Relaxed surfaces of Y2NiGaGe5 (Amm2)

Miller indices refer to the conventional cell with roughly a = 4.1 Å, b = 4.0 Å, c = 21.5 Å. A slab's termination, or an adsorbate's site, needn't be the most stable one. Unless it was free, the lattice is the bulk crystal's, which may come from another functional.

A (113) slab (4 Ga, 20 Ge, 4 Ni and 8 Y atoms), relaxed in r2SCAN with the first 18 atoms held:
36
Lattice="5.6549 0 0 -1.5248 11.6148 0 0 0 24.119" pbc="T T F"
Ge -0.148 7.46 10.281
Ge 2.679 7.479 10.289
Ni 4.056 11.461 10.332
Ge 1.303 3.934 10.417
Y 2.753 0.985 10.779
Y 4.13 4.825 10.766
Ge -0.074 1.969 11.165
Ga -0.148 9.748 11.179
Ge 2.679 9.818 11.206
Ge -0.074 6.447 12.92
Ge 2.753 6.428 12.913
Ge 4.204 2.902 13.048
Ni 1.303 10.429 12.963
Y 1.377 3.794 13.398
Y 4.13 11.568 13.41
Ge 2.827 0.938 13.796
Ga 2.753 8.716 13.81
Ge -0.074 8.787 13.838
Ge 4.155 4.888 7.736
Ge 2.751 8.343 7.81
Ge -0.332 8.437 7.885
Ni 2.675 0.908 8.073
Y -0.214 2.083 8.237
Y 1.222 5.858 8.175
Ge 2.619 3.143 8.311
Ge -0.307 10.851 8.44
Ga 2.573 10.716 8.519
Ge -0.132 5.381 15.38
Ge 2.893 5.45 15.353
Ni 4.211 9.396 15.711
Ge 1.503 1.743 15.797
Y 4.333 2.664 15.901
Y 1.343 10.504 15.976
Ga 0.076 7.666 16.257
Ge 2.691 7.761 16.309
Ge 4.057 11.579 16.435

A (113) slab (8 Ga, 40 Ge, 8 Ni and 16 Y atoms), relaxed in r2SCAN with the first 24 atoms held:
72
Lattice="5.6549 0 0 2.6054 23.2296 0 0 0 25.8763" pbc="T T F"
Ge 5.581 1.969 11.165
Ga 5.507 9.748 11.179
Ge 2.679 9.818 11.206
Ge 4.056 13.584 11.165
Ga 3.982 21.363 11.179
Ge 6.81 21.433 11.206
Ge 2.753 6.428 12.913
Ge 5.581 6.447 12.92
Ge 6.884 18.043 12.913
Ge 4.056 18.062 12.92
Ge 4.204 2.902 13.048
Ni 1.303 10.429 12.963
Ge 2.679 14.517 13.048
Ni 5.433 22.044 12.963
Y 1.377 3.794 13.398
Y 4.13 11.568 13.41
Y 5.507 15.409 13.398
Y 2.605 23.183 13.41
Ge 2.827 0.938 13.796
Ga 2.753 8.716 13.81
Ge 5.581 8.787 13.838
Ge 6.958 12.552 13.796
Ga 6.884 20.331 13.81
Ge 4.056 20.401 13.838
Ge 4.075 4.76 7.69
Ge 2.625 16.565 7.705
Ge 2.711 8.319 7.773
Ge 5.284 8.389 7.908
Ni 6.812 12.516 8.056
Y 1.225 5.781 8.156
Y 3.915 13.716 8.234
Ge 6.744 14.759 8.199
Y 5.454 2.125 8.301
Y 5.378 17.409 8.251
Ge 2.635 2.926 8.436
Ge 5.366 10.824 8.408
Ga 2.572 10.686 8.507
Ge 3.989 21.752 8.603
Ga 6.41 22.513 8.681
Ni 8.206 23.054 10.074
Ge 2.707 7.491 10.247
Ge 5.516 7.405 10.31
Ni 4.079 11.453 10.283
Ge 4.053 19.071 10.275
Ge 1.302 3.91 10.416
Ge 5.471 15.488 10.399
Ge 6.743 19.041 10.473
Y 4.103 4.776 10.731
Y 6.878 12.634 10.731
Y 2.607 16.457 10.742
Y 2.705 1.009 10.826
Ge 2.901 5.437 15.347
Ge 3.92 16.912 15.341
Ge 5.519 5.374 15.366
Ge 7.141 17.04 15.39
Ni 4.219 9.375 15.702
Ni 2.634 21.041 15.701
Ge 1.483 1.758 15.787
Ge 5.618 13.255 15.795
Y 4.311 2.679 15.902
Y 1.349 10.46 15.995
Y 2.865 14.236 16.042
Y 5.433 22.2 15.976
Ga 5.739 7.648 16.255
Ge 2.696 7.737 16.298
Ge 5.542 0.002 16.437
Ga 4.047 19.382 16.442
Ge 4.056 11.51 16.509
Ge 6.825 19.513 16.55
Ni 5.521 17.682 16.891
Ge 6.042 15.311 17.315
Ge 3.864 16.405 17.999

A (001) slab (1 Ga, 5 Ge, 1 Ni and 2 Y atoms), relaxed in r2SCAN with the first 5 atoms held:
9
Lattice="3.9459 0 0 0 4.0506 0 0 0 23.8376" pbc="T T F"
Ga 0 0 10.108
Ge 1.973 2.025 10.183
Ni 0 2.025 11.393
Y 1.973 0 12.617
Ge 0 2.025 13.674
Ge 0 0 7.604
Ge 1.973 2.025 7.658
Ge 1.973 2.025 15.375
Y 0 0 15.873

A (111) slab (4 Ga, 20 Ge, 4 Ni and 8 Y atoms), relaxed in r2SCAN with the first 14 atoms held:
36
Lattice="5.6549 0 0 1.3767 10.9053 0 0 0 25.8565" pbc="T T F"
Ni 4.204 9.642 11.357
Y 1.377 10.856 11.515
Ge 2.827 0.999 11.652
Ge 5.655 5.748 12.273
Ge 2.827 5.768 12.276
Ga 5.655 8.185 12.591
Ge 2.827 8.259 12.601
Ge 1.451 2.359 13.255
Y 4.278 3.308 13.379
Ni 1.451 9.276 14.159
Y 4.278 10.489 14.318
Ge 5.729 0.632 14.455
Ge 2.901 5.381 15.076
Ge 5.729 5.401 15.078
Ge 1.396 3.037 7.595
Y 4.132 3.974 7.972
Ge 5.496 1.407 8.467
Y 2.68 0.429 8.778
Ni 1.303 10.116 8.918
Ge 2.8 6.057 9.662
Ge 5.513 6.091 9.702
Ge 5.485 8.583 9.655
Ga 2.755 8.502 9.753
Ge 4.245 2.634 10.483
Y 1.372 3.642 10.566
Ga 2.922 7.845 15.377
Ge 5.678 7.928 15.379
Ge 4.408 1.903 16.201
Y 1.571 2.874 16.195
Ni 4.354 8.954 17.075
Y 1.483 10.089 17.072
Ge 2.844 0.334 17.263
Ge 5.645 4.901 17.674
Ge 3.047 5.058 17.677
Ga 5.851 7.361 18.002
Ge 2.811 7.52 18.035

A (110) slab (8 Ga, 40 Ge, 8 Ni and 16 Y atoms), relaxed in r2SCAN:
72
Lattice="5.6549 0 0 0 21.6267 0 0 0 25.1927" pbc="T T F"
Ge 2.935 1.184 7.508
Ge 2.832 5.743 7.488
Ge 2.834 13.32 7.651
Y 5.636 0.004 7.769
Ge 0.318 5.672 7.852
Ga 5.586 8.135 7.889
Ge 2.963 8.193 7.898
Y 5.616 14.226 7.856
Ni 2.732 20.577 7.9
Ge 1.374 19.025 8.845
Ge 1.397 2.53 8.893
Ge 1.399 11.805 8.912
Y 4.248 3.499 8.969
Ni 1.449 9.537 9.008
Ga 4.188 19.067 9.005
Y 4.218 10.76 9.06
Ge 4.296 16.595 9.055
Ge 1.242 16.591 9.368
Ge 2.731 5.839 10.077
Y 2.926 0.004 10.441
Ni 0.141 20.359 10.351
Ge 0.129 1.039 10.496
Ge 0.025 5.88 10.473
Y 2.883 14.324 10.518
Ga 2.849 8.274 10.598
Ge 0.062 8.406 10.563
Ge 0.089 13.303 10.559
Ge 4.571 16.65 11.596
Ge 4.349 2.618 11.812
Y 1.517 3.539 11.788
Ga 1.576 19.082 11.779
Ge 4.433 19.164 11.836
Y 1.461 10.779 11.888
Ge 4.26 11.839 11.891
Ni 4.312 9.562 11.976
Ge 1.609 16.623 11.977
Ge 0.064 5.81 13.215
Ni 3.016 20.375 13.217
Ge 3.068 1.026 13.302
Y 0.211 21.593 13.305
Ga 0.097 8.269 13.414
Ge 2.895 8.351 13.357
Ge 2.979 13.431 13.381
Y 0.156 14.352 13.405
Ge 2.757 5.837 13.597
Ge 1.584 2.49 14.633
Ga 4.479 19.087 14.595
Ge 1.611 19.219 14.63
Y 4.444 3.511 14.675
Ge 1.544 11.852 14.696
Ge 1.648 16.694 14.72
Ni 1.532 9.546 14.841
Y 4.401 10.818 14.752
Ge 4.597 16.653 15.116
Ge 0.43 5.778 15.824
Ge 3.031 5.781 16.138
Y 3.109 21.573 16.133
Ga 3.14 8.253 16.188
Y 3.08 14.312 16.224
Ni 0.224 20.351 16.185
Ge 0.274 0.991 16.281
Ge 0.299 8.212 16.348
Ge 0.276 13.343 16.3
Y 1.711 3.413 17.336
Ni 4.596 9.763 17.293
Ge 1.355 16.486 17.341
Ga 1.741 18.949 17.304
Ge 4.365 19.006 17.295
Y 1.692 10.817 17.424
Ge 4.494 2.507 17.542
Ge 4.393 11.997 17.685
Ge 4.495 16.557 17.705

A (001) slab (3 Ga, 15 Ge, 3 Ni and 6 Y atoms), relaxed in r2SCAN with the first 15 atoms held:
27
Lattice="3.9459 0 0 0 12.1519 0 0 0 23.8376" pbc="T T F"
Ga 0 0 10.108
Ga 0 4.051 10.108
Ga 0 8.101 10.108
Ge 1.973 2.025 10.183
Ge 1.973 6.076 10.183
Ge 1.973 10.127 10.183
Ni 0 2.025 11.393
Ni 0 6.076 11.393
Ni 0 10.127 11.393
Y 1.973 0 12.617
Y 1.973 4.051 12.617
Y 1.973 8.101 12.617
Ge 0 2.025 13.674
Ge 0 6.076 13.674
Ge 0 10.127 13.674
Ge 0 4.139 7.598
Ge 1.973 6.076 7.629
Ge 0 8.013 7.598
Ge 1.973 2.557 7.687
Ge 1.973 9.595 7.687
Ge 1.973 0 8.188
Ge 1.973 2.025 15.374
Ge 1.973 6.076 15.374
Ge 1.973 10.127 15.374
Y 0 0 15.875
Y 0 4.052 15.878
Y 0 8.1 15.878
